Relaxed point defects in LaSbOSe2 (P21/m)

Each is one defect in a periodic cell, named by the atoms that it adds and removes. Nearby atoms may have rearranged, and its site needn't be the most stable one. Unless it was free, the lattice is the bulk crystal's, which may come from another functional.

La in place of one Se atom (La17O16Sb16Se31, charge +3), relaxed in r2SCAN+rVV10:
80
Lattice="8.2938 -8.136 -0.0058 8.2938 8.136 -0.0058 -0.267 0 14.4751" pbc="T T T"
O 7.264 -7.094 0.031
O 5.176 -5.061 0.023
O 9.378 -1.007 0.035
O 3.119 1.021 0.017
O 3.128 -3.042 0.062
O 7.274 -3.019 0.09
O 11.426 -3.025 0.056
O 5.222 -1.015 0.082
O 13.443 -1.011 0.075
O 7.293 1.039 0.051
O 5.23 3.069 0.051
O 7.263 5.049 0.107
La 1.059 1.035 1.246
La 5.195 -3.025 1.325
La 9.353 -3.027 1.284
La 5.227 1.03 1.288
La 9.353 1.038 1.252
La 13.452 1.05 1.275
La 5.173 5.073 1.343
La 9.357 5.086 1.286
Se 7.222 -5.033 2.667
Se 3.124 3.051 2.674
Se 7.245 7.117 2.668
Se 3.113 -0.992 2.76
Se 7.27 -0.98 2.781
Se 11.392 -0.984 2.761
Se 7.274 3.053 2.786
Se 11.395 3.072 2.779
Se 8.933 -7.049 5.183
Sb 7.203 -4.944 5.176
Sb 3.181 3.119 5.199
Sb 7.23 7.064 5.18
Sb 3.172 -0.998 5.286
Sb 7.297 -0.97 5.316
Sb 11.41 -0.992 5.288
Sb 7.289 3.024 5.312
Sb 11.41 3.069 5.312
Se 9.028 -2.986 5.592
Se 13.188 -2.98 5.59
Se 13.175 1.066 5.587
Se 9.027 5.116 5.61
Se 4.876 -3.014 5.685
Se 4.87 1.091 5.673
Se 9.044 1.059 5.705
Sb 9.675 -6.398 7.721
Se 6.946 6.559 8.404
Se 7.519 -5.161 8.622
Se 3.015 -1.109 8.841
Se 7.292 -1.05 8.889
Se 11.53 -0.929 8.912
Sb 13.307 1.073 8.864
Se 7.151 2.885 8.979
Se 11.505 2.993 8.969
Sb 8.92 4.842 8.979
Sb 13.107 -3.051 9.238
Sb 9.085 -2.988 9.201
Sb 9.02 0.997 9.236
Sb 4.877 -2.988 9.254
Sb 4.49 1.069 9.454
La 0.166 0.242 10.222
Se 2.339 2.303 10.373
Se 14 0.935 11.413
Se 8.965 5.566 11.526
Se 9.032 -3.079 11.742
Se 13.264 -3.01 11.746
Se 4.926 -3.064 11.783
Se 9.16 1.061 11.77
Se 5.08 0.891 11.885
La 7.048 -1.018 13.312
La 11.144 -1.024 13.299
La 7.018 3.054 13.305
La 11.158 3.088 13.298
La 6.977 -5.009 13.38
La 2.949 -1.032 13.375
La 2.925 3.09 13.359
La 15.22 -1.075 13.479
O 9.087 -5.086 14.449
O 0.798 -0.999 14.457
O 11.171 1.046 14.458
O 9.1 3.09 14.467

La in place of one Se atom (La17O16Sb16Se31, charge +5), relaxed in r2SCAN+rVV10:
80
Lattice="8.2938 -8.136 -0.0058 8.2938 8.136 -0.0058 -0.267 0 14.4751" pbc="T T T"
O 9.312 -5.095 -0.001
O 9.313 -1.029 0.019
O 3.096 1.017 0.024
O 7.226 1.013 0.019
O 11.388 1.014 0.034
O 15.538 1.013 0.025
O 9.31 7.104 0.023
O 7.236 -3.044 0.087
O 11.395 -3.023 0.11
O 5.229 -1.04 0.119
O 13.434 -1.032 0.076
O 13.447 3.049 0.068
O 5.198 3.051 0.081
O 7.234 5.048 0.072
O 11.4 5.015 0.137
La 1.014 1.017 1.239
La 9.303 -3.028 1.299
La 5.206 1.018 1.321
La 9.309 1.011 1.255
La 13.42 1.01 1.293
La 9.293 5.036 1.306
La 5.188 -3.079 1.377
La 5.162 5.085 1.353
Se 7.205 -5.07 2.733
Se 3.069 -1.007 2.729
Se 3.076 3.031 2.744
Se 7.218 7.099 2.722
Se 7.241 -1.003 2.824
Se 11.359 -1.015 2.801
Se 7.233 3.031 2.815
Se 11.357 3.032 2.809
Se 8.779 -7.082 5.106
Sb 7.041 -4.858 5.225
Sb 3.139 -1.047 5.227
Sb 3.146 3.097 5.246
Sb 7.064 6.926 5.216
Sb 11.357 -0.989 5.323
Sb 7.258 2.982 5.343
Sb 11.359 2.977 5.332
Sb 7.274 -0.987 5.355
Se 4.838 -3.064 5.698
Se 8.954 -3.04 5.686
Se 13.146 -3.007 5.692
Se 4.834 1.042 5.673
Se 13.13 1.013 5.69
Se 8.957 5.083 5.651
Se 9.026 1.032 5.76
Sb 9.072 -6.99 7.595
Se 3.291 -1.065 8.591
Se 7.577 7.365 8.617
Se 3.21 3.055 8.746
Se 7.579 -5.336 8.908
Se 11.422 -1.049 8.917
Se 11.44 3.04 8.936
Sb 9.121 5.135 8.859
Se 7.326 -1.058 8.953
Sb 4.991 1.082 8.991
Se 7.346 3.102 8.981
Sb 9.119 -3.012 9.173
Sb 13.155 1.012 9.196
Sb 4.969 -3.092 9.288
Sb 13.194 -3.036 9.278
Sb 9.067 1.03 9.258
La 1.628 0.534 10.468
Se 9.19 5.882 11.421
Se 4.425 0.947 11.574
Se 9.084 -3.309 11.7
Se 13.391 0.998 11.721
Se 4.904 -3.04 11.792
Se 9.05 1.036 11.788
Se 4.936 5.05 11.795
La 6.994 -1.042 13.316
La 11.125 -1.023 13.3
La 6.968 3.035 13.322
La 11.144 3.026 13.313
La 6.918 -5.043 13.381
La 11.184 -5.005 13.433
La 15.2 -1.07 13.403
La 2.923 -1.123 13.539
O 9.042 3.06 14.461

La in place of one Se atom (La17O16Sb16Se31, charge -1), loosely relaxed in r2SCAN+rVV10:
80
Lattice="8.2938 -8.136 -0.0058 8.2938 8.136 -0.0058 -0.267 0 14.4751" pbc="T T T"
O 7.254 -3.058 -0.006
O 13.486 -1.035 -0.005
O 11.411 1.003 0.008
O 15.543 1.003 0.009
O 7.26 5.061 0.01
O 11.415 5.068 0.002
La 5.195 -3.069 1.226
La 9.325 -3.064 1.198
La 1.033 1.004 1.184
La 5.183 1.003 1.183
La 9.328 1.004 1.216
La 13.49 1.005 1.23
La 5.19 5.075 1.23
La 9.333 5.07 1.219
Se 3.107 -1.021 2.699
Se 7.24 -1.006 2.724
Se 11.403 -1.024 2.733
Se 7.238 3.022 2.744
Se 11.411 3.026 2.74
Se 3.091 3.056 2.67
Se 7.326 -5.121 2.758
Se 7.337 7.151 2.751
Sb 11.477 -4.753 5.175
Sb 3.188 -1.188 5.227
Sb 7.4 -5.062 5.328
Sb 7.219 -0.965 5.275
Sb 11.582 -0.998 5.283
Sb 7.305 3.027 5.299
Sb 11.542 2.977 5.288
Sb 7.494 7.137 5.312
Se 5.156 -3.236 5.539
Se 13.551 -2.765 5.507
Se 9.05 1.032 5.604
Se 13.304 1.02 5.594
Se 9.076 5.025 5.606
Se 8.95 -2.931 5.663
Se 4.642 1.122 5.706
La 1.623 1.122 6.867
Se 7.149 6.539 8.739
Se 7.049 -4.61 8.804
Se 11.559 -1.159 8.801
Se 7.004 -0.742 8.839
Se 7.459 2.994 8.803
Se 11.49 3.072 8.818
Se 10.895 -4.952 8.888
Se 2.917 -0.698 8.899
Sb 13.15 -3.201 9.118
Sb 4.887 -3 9.106
Sb 9.07 -2.923 9.167
Sb 4.864 1.013 9.2
Sb 9.069 0.974 9.168
Sb 13.309 0.978 9.213
Sb 9.23 4.942 9.165
Sb 7.999 -7.261 9.411
Se 8.987 -7.173 11.73
Se 4.923 -3.036 11.675
Se 9.073 -3.039 11.718
Se 4.922 1.008 11.736
Se 9.082 0.998 11.721
Se 4.924 5.04 11.684
Se 9.095 5.045 11.721
Se 13.199 0.988 11.755
La 6.982 -5.097 13.239
La 11.143 -5.082 13.216
La 2.851 -1.053 13.228
La 6.994 -1.031 13.229
La 11.141 -1.029 13.245
La 7.001 3.039 13.237
La 11.144 3.036 13.245
La 15.28 -1.041 13.253
O 9.064 -5.089 14.421
O 4.917 -1.037 14.448
O 2.84 1.004 14.433
O 4.915 3.046 14.449
O 9.071 7.089 14.442
O 11.144 -3.063 14.459
O 9.065 -1.025 14.459
O 6.988 1.006 14.462
O 9.071 3.034 14.466
O 13.221 3.038 14.462

La in place of one Se atom (La17O16Sb16Se31, charge +2, atomic moments summing to 0.5 μB), loosely relaxed in r2SCAN+rVV10:
80
Lattice="8.2938 -8.136 -0.0058 8.2938 8.136 -0.0058 -0.267 0 14.4751" pbc="T T T"
O 7.238 -3.047 0.005
O 11.398 -3.04 -0.001
O 3.103 1.017 0.009
O 7.239 5.079 0.004
O 11.398 5.072 0.001
La 9.299 -7.119 1.179
La 5.178 -3.062 1.232
La 9.309 -3.037 1.208
La 5.191 1.014 1.203
La 9.32 1.017 1.209
La 13.464 1.021 1.215
La 5.18 5.094 1.22
La 9.312 5.07 1.208
Se 7.287 -5.123 2.736
Se 3.08 -1.03 2.686
Se 7.238 -1.008 2.737
Se 11.392 -1.01 2.723
Se 7.23 3.04 2.736
Se 11.385 3.038 2.723
Se 3.102 3.067 2.677
Se 7.295 7.155 2.742
Sb 11.615 -4.754 5.131
Sb 3.2 -1.329 5.163
Sb 11.488 -0.95 5.246
Sb 11.495 2.96 5.246
Sb 7.404 -5.191 5.263
Sb 7.315 -1.044 5.265
Sb 7.316 3.03 5.265
Sb 7.526 7.242 5.252
Se 13.398 -2.859 5.534
Se 5.091 -3.216 5.552
Se 9.065 -3.05 5.631
Se 9.07 1.021 5.629
Se 13.293 1.016 5.612
Se 9.06 5.064 5.642
Se 4.724 1.023 5.671
La 1.806 1.1 6.683
Se 7.197 -5.075 8.814
Se 11.361 -1.051 8.787
Se 3.04 -0.951 8.849
Se 7.231 -1.019 8.809
Se 7.232 3.029 8.818
Se 11.356 3.059 8.78
Se 7.189 7.065 8.826
Se 3.045 2.967 8.89
Sb 4.822 -3.049 9.142
Sb 8.993 -2.992 9.204
Sb 13.121 -3.027 9.15
Sb 4.89 1.021 9.242
Sb 8.982 1.028 9.19
Sb 13.065 1.03 9.172
Sb 8.994 5.046 9.208
Sb 8.719 -7.131 9.491
Se 9.044 -3.067 11.722
Se 13.184 -3.062 11.67
Se 4.886 -3.037 11.664
Se 9.05 1.015 11.716
Se 13.212 1.02 11.694
Se 9.047 5.1 11.726
Se 4.897 1.011 11.753
Se 9.039 -7.124 11.904
La 6.984 -1.019 13.245
La 11.126 -1.011 13.242
La 6.986 3.049 13.243
La 11.126 3.046 13.242
La 6.956 -5.065 13.267
La 11.144 -5.062 13.268
La 2.851 -1.043 13.277
La 15.251 -1.036 13.258
O 9.052 3.047 14.449
O 9.052 -5.074 14.454
O 4.912 -1.028 14.465
O 9.053 -1.014 14.45
O 13.201 -1.018 14.458
O 6.976 1.016 14.467
O 11.128 1.016 14.465
O 15.261 1.017 14.459
O 4.913 3.06 14.459
O 13.199 3.055 14.455
O 9.05 7.109 14.451

La in place of one Se atom (La17O16Sb16Se31, charge +4, atomic moments summing to 0.6 μB), loosely relaxed in r2SCAN+rVV10:
80
Lattice="8.2938 -8.136 -0.0058 8.2938 8.136 -0.0058 -0.267 0 14.4751" pbc="T T T"
O 7.255 -7.098 0.045
O 5.163 -5.066 0.021
O 1.057 -1.005 -0.001
O 9.37 -1.009 0.037
O 3.112 1.023 0.028
O 9.358 3.086 -0.004
O 3.118 -3.054 0.073
O 7.263 -3.023 0.092
O 11.417 -3.03 0.064
O 5.217 -1.018 0.089
O 13.434 -1.014 0.076
O 7.281 1.037 0.057
O 5.217 3.065 0.063
O 7.253 5.045 0.113
La 5.186 -3.032 1.327
La 9.339 -3.025 1.282
La 1.047 1.027 1.251
La 5.222 1.022 1.294
La 9.342 1.036 1.257
La 13.44 1.046 1.274
La 5.169 5.074 1.34
La 9.346 5.077 1.294
Se 7.22 -5.04 2.66
Se 3.097 3.042 2.705
Se 7.243 7.116 2.68
Se 3.106 -0.995 2.761
Se 7.263 -0.987 2.792
Se 11.383 -0.994 2.77
Se 7.258 3.048 2.802
Se 11.385 3.063 2.786
Se 8.894 -7.091 5.159
Sb 7.16 -4.944 5.158
Sb 3.284 3.126 5.203
Sb 7.204 7.02 5.19
Sb 3.157 -1.021 5.28
Sb 7.299 -0.988 5.321
Sb 11.377 -0.985 5.287
Sb 7.302 3.004 5.326
Sb 11.401 3.058 5.314
Se 9.022 -3.007 5.597
Se 13.197 -2.967 5.619
Se 13.166 1.052 5.594
Se 9.035 5.104 5.626
Se 4.876 -3.033 5.696
Se 9.057 1.036 5.725
Se 4.881 1.066 5.698
Sb 9.734 -6.242 7.563
Se 6.972 6.602 8.427
Se 7.541 -5.207 8.582
Se 3.01 -1.088 8.844
Sb 13.295 1.062 8.836
Se 7.27 -1.044 8.891
Se 11.5 -0.933 8.928
Se 7.155 2.908 8.974
Se 11.483 2.973 8.982
Sb 8.932 4.852 8.971
Sb 13.123 -3.024 9.247
Sb 9.091 -2.931 9.229
Sb 9.009 1.002 9.248
Sb 4.856 -3.008 9.258
Sb 4.57 1.06 9.451
La 0.293 0.271 10.154
Se 2.432 2.405 10.243
Se 14.146 0.94 11.352
Se 8.977 5.616 11.51
Se 13.275 -2.996 11.749
Se 4.915 -3.063 11.775
Se 9.017 -3.092 11.752
Se 9.144 1.057 11.776
Se 5.04 0.886 11.901
La 7.036 -1.019 13.319
La 11.135 -1.023 13.306
La 7.01 3.054 13.313
La 11.143 3.086 13.299
La 6.963 -5.018 13.39
La 2.936 -1.047 13.398
La 2.918 3.09 13.363
La 15.217 -1.074 13.481
O 9.082 -5.089 14.456
O 11.159 1.044 14.462

Sb in place of one O atom (La16O15Sb17Se32, charge +3), loosely relaxed in r2SCAN+rVV10:
80
Lattice="8.2938 -8.136 -0.0058 8.2938 8.136 -0.0058 -0.267 0 14.4751" pbc="T T T"
Sb 2.06 1.011 0.216
O 7.375 -7.119 0.363
La 9.41 -3.059 1.101
La 5.16 -3.016 1.108
La 5.161 5.048 1.108
La 9.411 5.092 1.1
La 5.343 1.014 1.171
La 9.361 1.016 1.189
La 13.405 1.017 1.249
La 8.686 -7.114 2.607
Se 11.375 -1.075 2.7
Se 7.266 -1.03 2.664
Se 3.001 -0.939 2.742
Se 3.002 2.972 2.735
Se 7.27 3.068 2.664
Se 11.371 3.105 2.695
Se 7.017 -4.814 2.933
Se 7.009 6.861 2.926
Sb 7.257 -0.987 5.213
Sb 11.398 -1.015 5.242
Sb 7.252 3.01 5.213
Sb 11.395 3.049 5.239
Sb 3.103 -1.023 5.3
Sb 3.102 3.048 5.297
Sb 7.164 -4.957 5.521
Sb 7.155 6.976 5.512
Se 8.876 -7.093 5.636
Se 4.812 1.035 5.633
Se 9.005 1.04 5.576
Se 13.122 1.049 5.591
Se 4.818 -3.01 5.671
Se 8.979 -2.976 5.673
Se 13.108 -3.045 5.69
Se 8.963 5.049 5.666
Se 7.301 -5.092 8.832
Se 7.269 -1.016 8.794
Se 11.442 -1.018 8.848
Se 7.263 3.011 8.8
Se 11.441 3.016 8.839
Se 7.299 7.085 8.825
Se 3.136 -1.06 8.96
Se 3.139 3.052 8.956
Sb 9.024 -7.108 9.121
Sb 4.898 -3.076 9.113
Sb 9.02 -3.001 9.13
Sb 13.194 -3.009 9.117
Sb 4.892 1.025 9.141
Sb 9.01 1.025 9.133
Sb 9.014 5.048 9.135
Sb 13.192 1.026 9.161
Se 5.089 -3.183 11.666
Se 9.071 -3.018 11.677
Se 13.382 -2.921 11.668
Se 0.852 1.011 11.685
Se 4.977 1.013 11.695
Se 9.08 1.014 11.677
Se 13.302 1.015 11.719
Se 9.063 5.05 11.682
La 11.308 -4.863 12.788
La 3.015 -1.246 12.789
La 7.058 -1.032 13.178
La 11.181 -0.97 13.158
La 11.181 3.001 13.156
La 7.057 3.061 13.179
La 7.036 -5.179 13.316
La 15.329 -0.926 13.312
O 9.329 -5.234 14.234
O 1.036 -0.875 14.235
O 2.884 -3.055 14.316
O 11.177 -3.051 14.312
O 4.871 -0.955 14.34
O 4.87 2.984 14.341
O 7.054 -3.111 14.442
O 9.1 -1.033 14.412
O 7.028 1.015 14.429
O 11.146 1.016 14.439
O 9.099 3.065 14.412
O 7.053 5.14 14.444
O 4.949 -5.114 14.457
O 13.242 -0.99 14.453

Sb in place of one O atom (La16O15Sb17Se32, charge +5), loosely relaxed in r2SCAN+rVV10:
80
Lattice="8.2938 -8.136 -0.0058 8.2938 8.136 -0.0058 -0.267 0 14.4751" pbc="T T T"
O 7.322 -3.131 0.019
O 9.365 -1.057 0.004
O 13.43 -1.031 0.036
O 11.368 1.018 0.022
O 9.365 3.092 0.001
O 13.432 3.069 0.032
O 7.314 5.16 0.019
O 9.4 -5.574 0.227
O 1.084 -0.54 0.25
O 15.429 1.022 0.372
La 5.324 1.014 1.142
La 9.385 -3.072 1.186
La 5.13 -2.992 1.157
La 5.131 5.025 1.165
La 9.386 5.109 1.18
La 9.327 1.019 1.268
La 13.302 1.021 1.368
La 8.762 -7.116 2.186
Se 11.332 -1.107 2.737
Se 7.235 -1.034 2.686
Se 3.044 -0.904 2.709
Se 3.045 2.941 2.708
Se 7.236 3.07 2.685
Se 11.327 3.145 2.74
Se 7.033 -4.874 2.904
Se 7.023 6.917 2.895
Sb 7.267 -0.988 5.243
Sb 7.265 3.012 5.241
Sb 3.133 -1.008 5.262
Sb 11.39 -1.008 5.285
Sb 3.134 3.032 5.261
Sb 11.378 3.035 5.291
Sb 7.152 -4.927 5.464
Sb 7.144 6.946 5.457
Se 8.907 -7.095 5.606
Se 9.019 1.04 5.597
Se 13.129 1.047 5.576
Se 4.83 -3.025 5.677
Se 8.985 -2.986 5.67
Se 13.125 -3.038 5.68
Se 4.829 1.03 5.676
Se 8.972 5.054 5.667
Sb 9.029 -7.107 8.502
Se 7.353 -5.164 8.842
Se 7.293 -1.033 8.815
Se 11.433 -1.029 8.835
Se 7.288 3.021 8.832
Se 11.434 3.018 8.832
Se 7.369 7.16 8.803
Sb 4.909 -3.087 9.003
Sb 13.207 -2.995 9.012
Se 3.172 -1.085 9.045
Se 3.19 3.089 8.997
Sb 4.942 1.035 9.142
Sb 9.051 -3.01 9.153
Sb 9.019 1.023 9.157
Sb 13.173 1.02 9.196
Sb 9.052 5.06 9.17
Se 5.226 -3.288 11.582
Se 5.208 5.311 11.598
Se 9.082 -3.08 11.715
Se 0.825 1.005 11.702
Se 5.04 1.025 11.704
Se 9.092 1.016 11.706
Se 9.076 5.12 11.728
Se 13.26 1.014 11.756
La 11.544 -4.676 12.625
La 3.273 -1.436 12.602
La 7.11 -1.047 13.209
La 11.144 -0.959 13.217
La 11.143 2.992 13.214
La 7.104 3.079 13.211
La 6.936 -5.194 13.408
La 15.223 -0.91 13.407
Sb 1.81 0.998 13.998
O 11.128 -3.141 14.288
O 2.838 -2.959 14.282
O 4.891 -0.975 14.278
O 4.882 3.003 14.288
O 7.034 1.016 14.457

Sb in place of one O atom (La16O15Sb17Se32, charge +4, atomic moments summing to 0.6 μB), loosely relaxed in r2SCAN+rVV10:
80
Lattice="8.2938 -8.136 -0.0058 8.2938 8.136 -0.0058 -0.267 0 14.4751" pbc="T T T"
O 5.237 -5.127 -0.004
O 13.53 -0.976 -0.008
Sb 1.955 1.016 0
O 11.425 1.016 -0.009
O 7.493 -7.118 0.413
La 5.156 -3.015 1.123
La 9.4 -3.037 1.115
La 5.156 5.047 1.124
La 9.402 5.069 1.116
La 5.322 1.015 1.186
La 9.355 1.016 1.21
La 13.416 1.017 1.276
La 8.718 -7.113 2.567
Se 11.373 -1.07 2.7
Se 7.253 -1.031 2.668
Se 3 -0.929 2.701
Se 3 2.965 2.701
Se 7.257 3.064 2.667
Se 11.376 3.102 2.7
Se 7.023 -4.836 2.928
Se 7.019 6.879 2.919
Sb 7.257 -0.985 5.224
Sb 7.252 3.01 5.224
Sb 3.099 -1.014 5.282
Sb 11.398 -1.015 5.251
Sb 3.093 3.03 5.28
Sb 11.393 3.044 5.252
Sb 7.171 -4.954 5.513
Sb 7.155 6.964 5.506
Se 4.808 1.031 5.627
Se 9.009 1.041 5.578
Se 13.123 1.048 5.609
Se 8.884 -7.103 5.676
Se 13.101 -3.059 5.663
Se 4.815 -3.008 5.65
Se 8.976 -2.975 5.673
Se 8.964 5.044 5.672
Se 7.265 -1.013 8.796
Se 11.437 -1.017 8.849
Se 7.258 3.011 8.809
Se 11.437 3.018 8.844
Se 7.317 -5.112 8.864
Se 7.318 7.109 8.857
Se 3.137 -1.07 8.971
Se 3.144 3.064 8.957
Sb 9.035 -7.105 9.097
Sb 4.89 -3.079 9.084
Sb 9.025 -2.987 9.127
Sb 13.19 -3.003 9.089
Sb 9.006 1.025 9.137
Sb 9.02 5.038 9.134
Sb 4.885 1.026 9.153
Sb 13.185 1.026 9.169
Se 5.116 -3.201 11.645
Se 13.407 -2.903 11.649
Se 9.067 -3.008 11.68
Se 0.865 1.007 11.73
Se 4.974 1.019 11.709
Se 9.082 1.016 11.686
Se 13.317 1.018 11.731
Se 9.059 5.041 11.686
La 11.347 -4.788 12.753
La 3.056 -1.319 12.754
La 7.055 -1.019 13.183
La 11.182 -0.949 13.167
La 11.182 2.981 13.166
La 7.054 3.05 13.186
La 7.022 -5.146 13.31
La 15.316 -0.958 13.309
O 9.298 -5.204 14.268
O 2.887 -3.066 14.305
O 11.18 -3.039 14.3
O 1.006 -0.899 14.271
O 4.839 -0.949 14.331
O 4.839 2.98 14.332
O 7.04 -3.095 14.445
O 9.097 -1.024 14.417
O 7.012 1.015 14.449
O 9.097 3.057 14.418
O 7.039 5.126 14.449

Sb in place of one La atom (La15O16Sb17Se32, charge +2), loosely relaxed in r2SCAN+rVV10:
80
Lattice="8.2938 -8.136 -0.0058 8.2938 8.136 -0.0058 -0.267 0 14.4751" pbc="T T T"
O 7.397 -7.118 0.036
O 9.33 -5.223 0.007
O 7.271 -3.074 0.006
O 11.387 -3.074 0.007
O 3.094 -3.026 0.012
O 5.166 -0.999 -0.001
O 9.333 -1.032 0.025
O 1.037 -0.878 0.013
O 2.971 1.018 0.045
O 7.253 1.018 0.038
O 11.409 1.019 0.032
O 5.166 3.036 0.001
O 9.334 3.069 0.025
O 7.271 5.109 0.009
Sb 1.034 1.018 0.928
La 9.326 -3.07 1.243
La 5.184 -3.049 1.221
La 9.329 1.019 1.249
La 13.486 1.018 1.236
La 5.183 5.085 1.222
La 9.329 5.108 1.242
La 5.176 1.018 1.252
Se 7.253 -1.021 2.749
Se 11.415 -1.015 2.744
Se 11.417 3.062 2.745
Se 7.258 7.128 2.748
Se 7.254 -5.097 2.751
Se 3.114 -0.994 2.762
Se 3.109 3.026 2.758
Se 7.251 3.062 2.754
Sb 7.312 -5.067 5.26
Sb 3.165 -1.013 5.27
Sb 7.308 -1.018 5.284
Sb 11.456 -1.02 5.277
Sb 3.164 3.032 5.266
Sb 7.306 3.036 5.288
Sb 11.453 3.044 5.278
Sb 7.308 7.095 5.257
Se 9.044 -7.104 5.599
Se 4.907 -3.083 5.64
Se 13.209 -2.994 5.625
Se 9.044 -3.029 5.654
Se 4.904 1.034 5.671
Se 9.043 1.03 5.664
Se 13.188 1.03 5.655
Se 9.038 5.096 5.657
Se 7.272 -5.103 8.839
Se 3.133 -1.019 8.849
Se 7.278 -1.045 8.843
Se 3.131 3.021 8.843
Se 7.281 3.047 8.839
Se 7.273 7.099 8.83
Se 11.419 -1.043 8.855
Se 11.422 3.036 8.857
Sb 9.004 -7.116 9.147
Sb 13.151 -3.051 9.188
Sb 4.86 -3.039 9.193
Sb 9.011 -3.042 9.205
Sb 4.867 1.025 9.217
Sb 9.009 1.026 9.213
Sb 13.158 1.022 9.2
Sb 9.012 5.091 9.205
Se 9.07 -7.117 11.682
Se 13.208 -3.058 11.728
Se 4.915 -3.049 11.734
Se 13.202 1.015 11.743
Se 9.065 5.087 11.75
Se 9.066 -3.052 11.75
Se 4.907 1.016 11.762
Se 9.06 1.018 11.751
La 6.974 -5.072 13.216
La 11.157 -5.074 13.219
La 2.862 -1.026 13.223
La 15.269 -1.029 13.212
La 7.003 -1.006 13.272
La 11.127 -1.009 13.267
La 7.002 3.042 13.272
La 11.127 3.045 13.266
O 4.937 -5.1 14.469
O 13.23 -1 14.464

Sb in place of one La atom (La15O16Sb17Se32, charge +1, atomic moments summing to 0.7 μB), loosely relaxed in r2SCAN+rVV10:
80
Lattice="8.2938 -8.136 -0.0058 8.2938 8.136 -0.0058 -0.267 0 14.4751" pbc="T T T"
O 7.386 -7.119 0.018
O 9.331 -5.214 -0.007
O 7.273 -3.072 0.005
O 11.387 -3.073 0.008
O 3.094 -3.027 0.013
O 5.171 -0.999 -0.004
O 9.334 -1.03 0.028
O 2.983 1.016 0.026
O 7.254 1.018 0.04
O 11.409 1.018 0.036
O 5.17 3.036 -0.001
O 9.334 3.067 0.027
O 7.272 5.107 0.008
Sb 1.033 1.017 0.933
La 9.327 -3.08 1.243
La 5.184 -3.049 1.225
La 13.494 1.018 1.241
La 5.183 5.085 1.227
La 9.329 5.116 1.242
La 5.168 1.018 1.25
La 9.331 1.019 1.257
Se 7.237 -5.078 2.737
Se 3.126 -1.01 2.748
Se 7.251 -1.023 2.743
Se 11.411 -1.019 2.739
Se 3.123 3.047 2.743
Se 7.252 3.059 2.746
Se 11.411 3.063 2.74
Se 7.242 7.115 2.739
Sb 7.311 -5.084 5.251
Sb 3.161 -1.018 5.262
Sb 7.305 -1.023 5.283
Sb 11.459 -1.024 5.278
Sb 3.161 3.037 5.257
Sb 7.304 3.044 5.287
Sb 11.457 3.049 5.279
Sb 7.31 7.11 5.254
Se 9.047 -7.099 5.623
Se 9.043 -3.029 5.645
Se 13.202 -3.008 5.639
Se 9.041 1.035 5.646
Se 13.191 1.036 5.643
Se 9.041 5.103 5.648
Se 4.904 -3.061 5.655
Se 4.899 1.037 5.654
Se 7.271 7.091 8.842
Se 7.271 -5.1 8.851
Se 3.127 -1.027 8.865
Se 7.277 -1.043 8.853
Se 11.419 -1.038 8.858
Se 3.125 3.024 8.861
Se 7.28 3.037 8.856
Se 11.42 3.029 8.858
Sb 9.003 -7.116 9.154
Sb 4.86 -3.041 9.195
Sb 9.005 -3.045 9.206
Sb 13.154 -3.048 9.189
Sb 4.864 1.024 9.211
Sb 9.004 1.023 9.212
Sb 13.161 1.022 9.199
Sb 9.007 5.093 9.205
Se 9.076 -7.119 11.692
Se 4.917 -3.052 11.741
Se 13.209 -3.056 11.735
Se 13.201 1.015 11.749
Se 9.071 -3.051 11.754
Se 4.916 1.018 11.76
Se 9.068 1.018 11.756
Se 9.069 5.083 11.753
La 6.978 -5.075 13.216
La 11.156 -5.076 13.221
La 2.862 -1.026 13.223
La 15.272 -1.028 13.21
La 7.005 -1.007 13.274
La 11.129 -1.011 13.274
La 7.004 3.044 13.275
La 11.129 3.046 13.274
O 4.937 -5.102 14.469
O 13.231 -0.999 14.464
O 0.771 -0.888 14.472
